Relaxed structures from a DFT study of a free-standing (001) film of 6 cation layers cut from polar orthorhombic (Pca21) HfO2; polar axis c, with 4 H2O taken up on each face per 26 Å² cell, faces named by its polarization as cut

They can include metastable forms, forms that only their symmetry keeps from distorting, and reference structures, such as a clean host or a free molecule. Many lattices were held, and may come from another functional. Learned potentials proposed many of the starting structures, and made any amorphous part.

A film (16 H, 12 Hf and 32 O atoms), relaxed in r2SCAN+rVV10:
60
Lattice="5.0147 0 0 0 5.2247 0 0 0 35.4" pbc="T T F"
H 2.593 2.55 6.982
O 3.395 2.694 7.492
H 3.812 1.8 7.573
H 4.18 4.574 7.58
O 4.454 0.223 7.898
H 4.675 0.079 8.855
H 2.361 0.347 9.213
H 2.965 3.002 9.228
O 2.149 0.483 10.142
O 2.878 3.1 10.195
H 0.96 1.664 10.298
H 4.038 4.239 10.431
O 0.297 2.351 10.531
O 4.704 4.966 10.529
Hf 3.616 1.44 11.429
Hf 1.397 4.028 11.406
O 2.697 5.093 12.536
O 2.3 2.482 12.554
O 0.176 3.779 13.041
O 4.814 1.168 13.06
Hf 1.065 2.258 14.191
Hf 3.926 4.865 14.185
O 2.482 1.008 15.126
O 2.507 3.622 15.129
O 5.013 0.853 15.585
O 4.989 3.467 15.58
Hf 3.558 2.218 16.516
Hf 1.431 4.832 16.517
O 2.787 0.602 17.628
O 2.199 3.212 17.626
O 4.708 2.136 18.212
O 0.28 4.749 18.213
Hf 3.938 0.52 19.325
Hf 1.05 3.131 19.324
O 2.483 1.886 20.259
O 2.506 4.496 20.259
O 5.013 1.732 20.712
O 4.989 4.343 20.712
Hf 1.416 0.484 21.651
Hf 3.569 3.1 21.654
O 2.67 1.583 22.794
O 2.315 4.197 22.798
O 0.186 0.256 23.285
O 4.806 2.868 23.294
Hf 3.888 1.309 24.415
Hf 1.094 3.918 24.426
O 2.184 0.388 25.346
O 2.79 2.996 25.314
H 1.523 1.113 25.464
H 3.47 3.68 25.511
O 0.338 2.249 25.659
O 4.636 4.871 25.661
H 0.275 2.15 26.62
H 4.818 5.167 26.571
H 2.424 5.129 26.971
H 2.554 3.878 27.854
O 2.472 4.836 27.924
O 5.008 0.89 28.152
H 0.764 0.349 28.402
H 4.198 0.422 28.418

A film (16 H, 12 Hf and 32 O atoms), relaxed in r2SCAN+rVV10:
60
Lattice="5.0147 0 0 0 5.2247 0 0 0 35.5" pbc="T T F"
H 2.693 5.162 6.986
O 3.347 0.096 7.672
H 4.212 1.929 7.756
H 3.831 4.468 7.758
O 4.511 2.817 8.013
H 4.901 2.694 8.92
H 2.435 0.38 9.333
H 2.985 3.12 9.333
O 2.161 0.55 10.25
O 2.871 3.162 10.29
H 0.977 1.708 10.39
H 4.047 4.336 10.514
O 0.307 2.415 10.565
O 4.716 5.041 10.653
Hf 3.621 1.49 11.519
Hf 1.398 4.115 11.506
O 2.294 2.543 12.632
O 2.694 5.163 12.65
O 4.827 1.23 13.146
O 0.177 3.836 13.136
Hf 1.077 2.322 14.281
Hf 3.938 4.932 14.283
O 2.495 1.075 15.224
O 2.52 3.686 15.221
O 0.012 0.921 15.677
O 5.004 3.534 15.676
Hf 3.572 2.287 16.611
Hf 1.445 4.9 16.611
O 2.803 0.67 17.724
O 2.213 3.282 17.722
O 4.722 2.21 18.308
O 0.297 4.823 18.309
Hf 3.953 0.593 19.421
Hf 1.065 3.204 19.42
O 2.498 1.959 20.356
O 2.521 4.57 20.356
O 0.013 1.806 20.808
O 5.004 4.417 20.808
Hf 1.432 0.559 21.748
Hf 3.585 3.174 21.751
O 2.684 1.659 22.892
O 2.333 4.273 22.896
O 0.201 0.331 23.381
O 4.822 2.942 23.39
Hf 3.904 1.383 24.511
Hf 1.11 3.993 24.522
O 2.2 0.462 25.443
O 2.806 3.07 25.411
H 1.539 1.188 25.562
H 3.486 3.755 25.606
O 0.353 2.323 25.756
O 4.652 4.945 25.754
H 4.83 0.016 26.667
H 0.289 2.227 26.716
H 2.434 5.196 27.067
H 2.563 3.937 27.937
O 2.479 4.894 28.017
O 0.001 0.942 28.244
H 0.772 0.402 28.497
H 4.205 0.475 28.514

A film (16 H, 12 Hf and 32 O atoms), relaxed in r2SCAN+rVV10:
60
Lattice="5.0147 0 0 0 5.2247 0 0 0 35.5" pbc="T T F"
H 3.068 3.155 6.986
O 3.762 3.051 7.642
H 4.221 3.926 7.668
H 4.673 1.132 7.853
O 0 0.245 8.044
H 4.878 0.122 9.023
H 1.97 0.437 9.296
H 3.021 3.027 9.325
O 2.1 0.405 10.25
O 2.819 3.019 10.279
H 0.919 1.614 10.487
H 3.983 4.201 10.518
O 0.24 2.303 10.647
O 4.657 4.914 10.624
Hf 3.557 1.386 11.516
Hf 1.352 3.975 11.501
O 2.241 2.425 12.643
O 2.663 5.035 12.622
O 0.147 3.762 13.149
O 4.748 1.149 13.161
Hf 1.013 2.225 14.289
Hf 3.878 4.834 14.283
O 2.431 0.973 15.219
O 2.459 3.587 15.222
O 4.965 0.824 15.685
O 4.938 3.438 15.681
Hf 3.507 2.187 16.611
Hf 1.382 4.8 16.612
O 2.751 0.561 17.718
O 2.136 3.172 17.717
O 4.644 2.125 18.316
O 0.245 4.738 18.318
Hf 3.889 0.498 19.423
Hf 0.999 3.109 19.422
O 2.432 1.862 20.356
O 2.456 4.473 20.355
O 4.964 1.711 20.811
O 4.938 4.322 20.811
Hf 1.367 0.462 21.749
Hf 3.52 3.078 21.751
O 2.621 1.561 22.891
O 2.265 4.174 22.895
O 0.138 0.236 23.384
O 4.756 2.848 23.392
Hf 3.84 1.288 24.512
Hf 1.045 3.897 24.524
O 2.136 0.366 25.443
O 2.742 2.975 25.412
H 1.474 1.092 25.561
H 3.421 3.659 25.609
O 0.289 2.227 25.756
O 4.588 4.85 25.759
H 0.226 2.128 26.716
H 4.768 5.146 26.669
H 2.374 5.115 27.07
H 2.505 3.869 27.96
O 2.422 4.827 28.024
O 4.955 0.881 28.252
H 0.711 0.339 28.503
H 4.144 0.412 28.514
